Relaxed structures: Cd0.25Mg0.75S0.1875Se0.8125/Hg0.25Mg0.75Se on Hg0.25Mg0.75Se(001)

Each layer is strained to the substrate's lattice, and an alloy is one quasirandom cell.

Bulk Cd0.25Mg0.75S0.1875Se0.8125, strained in its (001) plane (4 Cd, 12 Mg, 3 S and 13 Se atoms), relaxed in r2SCAN+rVV10:
32
Lattice="8.4726 0 0 0 8.4726 0 0 0 11.6518" pbc="T T T"
Mg 4.231 4.322 0.622
Mg 0.002 4.26 0.729
Mg 4.176 8.403 0.695
Cd 0.049 8.447 0.766
Se 2.144 4.295 2.123
Se 6.33 4.308 2.133
S 2.193 8.413 2.157
Se 6.284 8.407 2.169
Cd 2.139 2.074 3.58
Cd 6.342 2.123 3.646
Mg 2.122 6.413 3.584
Mg 6.351 6.356 3.688
Se 0.027 6.375 5.085
Se 4.21 6.37 5.096
Se 0.026 2.092 5.189
Se 4.216 2.091 5.215
Mg -0.001 4.268 6.56
Mg 4.238 4.264 6.556
Mg 0.054 8.428 6.636
Mg 4.181 8.427 6.634
Se 2.128 4.309 7.99
Se 6.345 4.263 8.032
S 2.123 8.393 7.996
Se 6.347 8.444 8.039
Cd 2.138 2.068 9.401
Mg 6.352 2.115 9.454
Mg 2.179 6.412 9.464
Mg 6.273 6.359 9.547
Se 8.448 2.152 10.925
Se 0.017 6.315 10.854
S 4.203 6.384 10.9
Se 4.276 2.101 10.964

A superlattice of the two layers (7 Cd, 7 Hg, 34 Mg, 4 S and 44 Se atoms), relaxed in r2SCAN:
96
Lattice="8.4726 0 0 0 8.4726 0 0 0 35.4335" pbc="T T T"
Mg 4.25 4.246 0.728
Mg 8.467 4.236 0.725
Cd 0.042 8.455 0.746
Mg 4.17 8.46 0.751
Se 2.118 4.289 2.147
Se 6.363 4.289 2.191
S 2.167 8.418 2.173
Se 6.295 8.421 2.197
Cd 2.119 2.074 3.611
Mg 2.122 6.415 3.604
Cd 6.362 2.113 3.698
Mg 6.357 6.363 3.697
Se 0.027 6.379 5.103
Se 4.214 6.375 5.101
Se 0.034 2.094 5.247
Se 4.209 2.097 5.231
Mg 4.238 4.271 6.56
Mg 8.471 4.281 6.585
Mg 4.179 8.434 6.633
Mg 0.06 8.424 6.659
Se 2.133 4.322 7.994
Se 6.339 4.263 8.037
S 2.132 8.392 7.996
Se 6.343 8.448 8.031
Cd 2.136 2.071 9.392
Mg 6.339 2.11 9.447
Mg 2.189 6.422 9.46
Mg 6.277 6.368 9.524
Se 0.02 6.322 10.829
Se 8.44 2.145 10.912
S 4.209 6.39 10.879
Se 4.27 2.092 10.959
Mg 4.215 4.327 12.237
Mg 0.012 4.264 12.34
Mg 4.167 8.39 12.337
Cd 0.049 8.44 12.412
Se 2.146 4.316 13.745
Se 6.319 4.328 13.707
S 2.196 8.401 13.812
Se 6.272 8.401 13.806
Cd 2.167 2.088 15.196
Cd 6.31 2.156 15.221
Mg 2.148 6.408 15.249
Mg 6.326 6.335 15.295
Se 0.005 2.193 16.727
Se 0.006 6.274 16.67
Se 4.229 6.349 16.768
Se 4.232 2.124 16.85
Mg 4.258 8.45 18.238
Hg 8.413 8.455 18.219
Mg 4.254 4.26 18.262
Mg 8.456 4.254 18.254
Se 2.114 4.243 19.661
Se 6.361 4.239 19.74
Se 2.16 8.466 19.702
Se 6.272 8.468 19.815
Mg 6.359 2.136 21.228
Mg 6.363 6.334 21.227
Hg 2.126 2.128 21.287
Hg 2.129 6.344 21.305
Se 4.328 2.123 22.801
Se 8.393 2.121 22.795
Se 4.339 6.35 22.795
Se 8.387 6.352 22.79
Mg 4.26 4.239 24.233
Mg 8.451 4.239 24.237
Mg 4.263 8.47 24.231
Mg 8.454 8.47 24.233
Se 2.124 4.324 25.633
Se 2.123 8.397 25.645
Se 6.35 4.237 25.714
Se 6.357 8.465 25.721
Mg 6.346 2.116 27.145
Hg 2.147 2.129 27.168
Mg 6.339 6.348 27.17
Mg 2.129 6.355 27.203
Se 8.457 6.269 28.61
Se 4.329 2.115 28.716
Se 8.401 2.191 28.658
Se 4.247 6.349 28.661
Mg 4.285 4.247 30.14
Mg 4.261 8.453 30.128
Hg 8.406 8.456 30.148
Mg 8.435 4.246 30.183
Se 2.137 4.222 31.52
Se 2.169 0.004 31.596
Se 6.346 4.233 31.68
Se 6.254 8.464 31.738
Hg 2.151 2.14 33.191
Mg 6.336 2.123 33.16
Hg 2.142 6.324 33.156
Mg 6.339 6.336 33.153
Se 8.414 6.296 34.648
Se 8.41 2.157 34.673
Se 4.307 6.356 34.721
Se 4.315 2.112 34.751
